Relaxed surfaces of CrS2 (P63/mmc)

Miller indices refer to the conventional cell with roughly a = 3.0 Å, c = 12.4 Å. A slab's termination, or an adsorbate's site, needn't be the most stable one. Unless it was free, the lattice is the bulk crystal's, which may come from another functional.

A (0001) slab (8 Cr and 16 S atoms), relaxed in r2SCAN:
24
Lattice="5.3904 0 0 0 6.2761 0 0 0 23.5233" pbc="T T F"
S 0.901 1.577 7.139
S 3.597 3.13 7.139
S 0.901 4.715 7.139
S 3.597 6.269 7.139
Cr 1.794 0.003 8.592
Cr 4.489 1.566 8.592
Cr 1.794 3.141 8.592
Cr 4.489 4.704 8.592
S 0.901 1.576 10.044
S 3.596 3.131 10.044
S 0.901 4.714 10.044
S 3.596 6.269 10.044
S 4.489 1.576 13.479
S 1.794 3.131 13.479
S 4.489 4.714 13.479
S 1.794 6.269 13.479
Cr 3.597 0.003 14.931
Cr 0.901 1.566 14.931
Cr 3.597 3.141 14.931
Cr 0.901 4.704 14.931
S 4.489 1.577 16.384
S 1.794 3.13 16.384
S 4.489 4.715 16.384
S 1.794 6.269 16.384
